Relaxed surfaces of KNaBaCu4O8 (Pmmn)

Miller indices refer to the conventional cell with roughly a = 3.8 Å, b = 5.3 Å, c = 22.7 Å. A slab's termination, or an adsorbate's site, needn't be the most stable one. Unless it was free, the lattice is the bulk crystal's, which may come from another functional.

A (103) slab (6 Ba, 24 Cu, 6 K, 6 Na and 48 O atoms), relaxed in r2SCAN with the first 30 atoms held:
90
Lattice="5.3499 0 0 0 25.4123 0 0 0 24.7785" pbc="T T F"
Na 4.012 4.948 11.332
O 2.716 13.397 11.321
O 5.309 13.397 11.321
K 1.337 17.622 11.316
O 0.043 1.014 11.484
O 2.632 1.014 11.484
Cu 1.337 14.455 11.857
Cu 4.012 14.525 11.892
Cu 4.012 2.067 12.018
Cu 1.337 2.144 12.057
O 0.043 6.632 12.185
O 2.632 6.632 12.185
Ba 4.012 11.109 12.308
O 0.031 15.583 12.428
O 2.644 15.583 12.428
O 2.706 19.664 12.35
O 5.319 19.664 12.35
Ba 1.337 24.138 12.471
O 2.717 3.202 12.593
O 5.307 3.202 12.593
Cu 4.012 7.69 12.721
Cu 1.337 7.767 12.76
Cu 1.337 20.721 12.886
Cu 4.012 20.791 12.921
O 2.718 8.82 13.294
O 5.307 8.82 13.294
Na 1.337 4.886 13.447
K 4.012 17.624 13.463
O 0.041 21.849 13.458
O 2.634 21.849 13.458
K 1.337 19.575 7.626
O 2.691 15.122 8.257
O 5.334 15.122 8.257
O 0.018 2.616 8.378
O 2.657 2.616 8.378
Na 4.012 6.68 8.368
Cu 1.337 16.29 8.498
Cu 4.012 16.337 8.515
Cu 4.012 3.737 8.753
Cu 1.337 3.797 8.76
O 0.026 17.513 8.796
O 2.649 17.513 8.796
O 2.696 21.464 8.819
O 5.329 21.464 8.819
Ba 4.012 13.005 8.975
Ba 1.337 0.524 9.143
O 0.024 8.337 9.057
O 2.651 8.337 9.057
O 2.706 4.93 9.178
O 5.319 4.93 9.178
Cu 1.337 9.53 9.417
Cu 4.012 9.475 9.408
Cu 1.337 22.511 9.381
Cu 4.012 22.576 9.382
O 2.708 10.672 9.798
O 5.317 10.672 9.798
K 4.012 19.464 9.96
O 0.033 23.639 9.951
O 2.642 23.639 9.951
Na 1.337 6.606 10.089
Na 4.012 3.228 14.69
O 2.708 11.608 14.828
O 5.317 11.608 14.828
K 1.337 15.782 14.818
O 0.033 24.575 14.981
O 2.642 24.575 14.981
Cu 4.012 0.304 15.362
Cu 1.337 0.359 15.37
Cu 1.337 12.67 15.396
Cu 4.012 12.735 15.398
O 0.031 4.904 15.601
O 2.644 4.904 15.601
Ba 4.012 9.31 15.636
O 2.699 1.497 15.722
O 5.326 1.497 15.722
Ba 1.337 22.241 15.803
Cu 4.012 6.037 16.018
Cu 1.337 6.097 16.025
O 0.021 13.782 15.959
O 2.654 13.782 15.959
O 2.701 17.733 15.982
O 5.324 17.733 15.982
Cu 1.337 18.909 16.264
Cu 4.012 18.956 16.281
Na 1.337 3.154 16.411
O 2.693 7.218 16.4
O 5.332 7.218 16.4
O 0.016 20.125 16.522
O 2.659 20.125 16.522
K 4.012 15.672 17.153

A (001) slab (2 Ba, 8 Cu, 2 K, 2 Na and 16 O atoms), relaxed in r2SCAN:
30
Lattice="3.8291 0 0 0 5.3499 0 0 0 37.4951" pbc="T T F"
K 2.872 4.012 8.06
O 0.957 2.711 9.215
O 0.957 5.314 9.215
Cu 0.957 1.337 10.392
Cu 0.957 4.012 10.489
O 0.957 0.047 11.664
O 0.957 2.628 11.664
Ba 2.872 1.337 13.261
O 0.957 0.042 14.857
O 0.957 2.633 14.857
Cu 0.957 4.012 16.038
Cu 0.957 1.337 16.124
O 0.957 2.718 17.309
O 0.957 5.307 17.309
Na 2.872 4.012 18.298
Na 0.957 1.337 19.197
O 2.872 0.043 20.186
O 2.872 2.632 20.186
Cu 2.872 4.012 21.371
Cu 2.872 1.337 21.457
O 2.872 2.717 22.638
O 2.872 5.308 22.638
Ba 0.957 4.012 24.234
O 2.872 2.722 25.831
O 2.872 5.303 25.831
Cu 2.872 1.337 27.006
Cu 2.872 4.012 27.103
O 2.872 0.036 28.28
O 2.872 2.639 28.28
K 0.957 1.337 29.435

A (123) slab (10 Ba, 40 Cu, 10 K, 10 Na and 80 O atoms), relaxed in r2SCAN with the first 62 atoms held:
150
Lattice="9.3419 0 0 0.0752 23.603 0 0 0 27.5833" pbc="T T F"
Ba 4.577 13.861 11.635
Ba 4.539 2.407 11.736
Cu 3.007 10.806 11.89
Cu 7.678 10.889 11.914
O 6.889 15.403 12.048
Cu 3.045 22.958 11.992
Cu 7.716 23.033 12.014
O 6.85 3.949 12.147
O 2.265 15.384 12.112
O 2.228 3.93 12.214
Na 6.109 8.414 12.338
K 6.146 20.25 12.348
O 3.798 9.353 12.646
O 8.42 9.372 12.579
O 2.224 17.753 12.739
O 3.828 21.507 12.739
O 8.464 21.521 12.691
O 2.18 6.305 12.831
O 6.93 17.739 12.787
O 6.899 6.285 12.898
Na 9.21 7.243 13.14
K 9.248 19.01 13.13
O 3.749 11.728 13.263
O 8.469 11.708 13.33
O 3.713 0.273 13.365
O 8.43 0.254 13.429
Cu 7.678 16.227 13.464
Cu 3.007 16.302 13.485
Cu 7.641 4.768 13.563
Cu 2.97 4.851 13.587
Ba 1.438 13.25 13.741
Ba 1.4 1.796 13.842
Cu 9.21 10.195 13.996
Cu 4.539 10.278 14.02
Cu 9.248 22.347 14.098
Cu 4.577 22.422 14.12
O 3.75 14.792 14.154
O 8.468 14.773 14.218
O 3.711 3.338 14.253
O 8.431 3.319 14.32
Na 2.97 7.803 14.444
K 3.007 19.639 14.454
O 5.281 8.761 14.685
O 0.659 8.741 14.752
O 8.427 17.142 14.845
O 0.689 20.896 14.845
O 5.325 20.91 14.796
O 8.382 5.694 14.937
O 3.791 17.128 14.893
O 3.76 5.674 15.004
Na 6.071 6.632 15.246
K 6.109 18.399 15.236
O 0.61 11.117 15.369
O 5.33 11.097 15.436
O 5.366 23.246 15.535
O 0.649 23.265 15.471
Cu 4.539 15.616 15.57
Cu 9.21 15.691 15.591
Cu 4.502 4.157 15.669
Cu 9.173 4.24 15.693
Ba 7.641 12.639 15.847
Ba 7.603 1.185 15.948
K 8.291 18.097 6.133
O 8.106 16.62 8.176
O 7.38 19.126 8.26
O 8.059 4.995 8.43
O 8.824 19.11 8.405
O 4.789 10.27 8.934
O 8.042 7.329 9.002
Na 6.199 8.611 8.96
Cu 6.734 17.57 9.011
Cu 6.794 5.995 9.246
Cu 9.344 17.53 9.216
Cu 9.235 5.993 9.388
O 4.765 12.597 9.387
O 4.754 1.117 9.455
Cu 3.485 11.306 9.664
O 5.989 16.07 9.732
Cu 3.504 23.548 9.761
O 5.858 4.552 9.897
Cu 5.939 11.311 9.89
Ba 8.056 14.438 9.882
Ba 8.113 2.919 10.039
O 0.828 4.549 9.971
O 0.695 16.033 9.956
K 0.068 21.143 10.098
Cu 5.934 23.464 10.05
Na 9.301 8.952 10.329
O 5.792 18.404 10.34
O 2.466 9.942 10.369
O 1.021 18.383 10.448
O 2.594 22.11 10.411
O 5.698 6.931 10.452
O 7.031 9.983 10.497
O 0.95 6.91 10.579
K 3.411 19.622 10.637
O 6.973 22.11 10.643
Na 3.214 7.813 10.921
O 2.517 12.282 10.947
O 6.928 12.34 11.06
O 6.952 0.909 11.195
O 2.354 0.883 11.253
Cu 1.563 16.866 11.311
Cu 6.286 16.937 11.3
Cu 1.546 5.397 11.384
Cu 6.178 5.458 11.434
Cu 6.002 9.588 16.149
Cu 1.292 9.649 16.199
O 0.484 14.164 16.33
Cu 5.969 21.712 16.283
Cu 1.35 21.784 16.272
O 5.228 14.137 16.388
O 5.252 2.706 16.523
O 0.322 2.764 16.637
Na 8.967 7.233 16.663
O 5.283 16.54 16.941
K 8.844 19.027 16.946
O 1.889 8.136 17.004
O 5.149 5.063 17.087
O 6.482 8.115 17.132
O 1.892 20.266 17.135
O 0.372 5.104 17.214
O 0.319 16.539 17.172
O 6.464 20.245 17.243
Na 2.879 6.094 17.254
Ba 4.067 12.127 17.545
Cu 6.321 15.185 17.533
K 2.846 17.507 17.485
O 2.01 10.497 17.613
O 2.218 22.616 17.627
Ba 4.124 0.608 17.702
Cu 6.241 3.735 17.694
O 6.322 10.494 17.686
Cu 8.751 15.101 17.822
Cu 8.695 3.74 17.919
O 6.267 22.579 17.851
O 7.426 13.929 18.128
O 7.415 2.45 18.196
Cu 2.945 9.053 18.195
Cu 5.386 9.051 18.337
Cu 2.911 21.119 18.367
O 7.391 4.776 18.649
Na 5.981 6.435 18.623
O 4.138 7.717 18.581
Cu 5.521 21.079 18.572
O 4.121 10.051 19.153
O 3.431 19.54 19.178
O 4.875 19.524 19.324
O 4.15 22.029 19.408
K 3.964 20.552 21.45
